Relaxed point defects in Bi2In2Te5 (P-3m1)

Each is one defect in a periodic cell, named by the atoms that it adds and removes. Nearby atoms may have rearranged, and its site needn't be the most stable one. Unless it was free, the lattice is the bulk crystal's, which may come from another functional.

One Te vacancy (Bi14In14Te34), relaxed in r2SCAN+rVV10:
62
Lattice="8.6677 -7.5065 0 2.1669 11.2597 0 2.1669 26.2727 17.971" pbc="T T T"
Te 4.355 -0.051 0.018
Te 2.098 3.706 0.049
Te 4.341 7.578 0.067
Bi 10.062 3.347 1.219
Bi 6.512 -1.162 1.969
Bi 4.42 2.484 2.018
Bi 2.16 6.187 1.991
Bi 10.749 6.192 2.134
Bi 6.537 6.282 2.057
Bi 4.189 10.011 2.153
Te 6.591 1.312 3.758
Te 4.415 4.929 3.815
Te 6.738 8.746 3.926
Te 4.363 12.576 3.947
Te 10.947 9.017 4.046
Te 8.73 5.148 4.085
Te 2.493 8.566 4.085
In 6.597 11.338 5.83
In 6.425 3.698 5.901
In 8.57 7.423 6.028
In 2.169 11.318 6.034
In 4.272 15.017 6.076
In 4.206 7.633 6.243
In 10.831 11.099 6.188
Te 10.809 13.715 7.337
Te 6.379 6.208 7.393
Te 6.484 13.749 7.414
Te 8.571 9.948 7.454
Te 4.409 10.169 7.453
Te 2.116 13.805 7.528
Te 4.343 17.463 7.636
Te 8.658 12.563 10.335
Te 10.885 16.221 10.444
Te 8.592 19.857 10.518
Te 4.431 20.078 10.517
Te 2.193 16.311 10.634
Te 6.518 16.277 10.557
Te 6.623 23.818 10.578
In 8.796 22.393 11.728
In 2.171 18.927 11.783
In 8.729 15.009 11.895
In 10.833 18.708 11.937
In 4.432 22.603 11.943
In 6.405 18.688 12.141
In 6.576 26.328 12.07
Te 2.055 21.009 13.925
Te 10.509 21.46 13.886
Te 4.272 24.877 13.886
Te 8.638 17.45 14.024
Te 6.264 21.28 14.045
Te 8.587 25.097 14.156
Te 6.41 28.714 14.213
Bi 8.812 20.015 15.818
Bi 2.253 23.834 15.837
Bi 6.464 23.744 15.914
Bi 10.842 23.838 15.98
Bi 8.581 27.542 15.953
Bi 6.49 31.187 16.002
Bi 2.94 26.679 16.752
Te 8.66 22.448 17.904
Te 10.903 26.32 17.922
Te 8.647 30.076 17.953
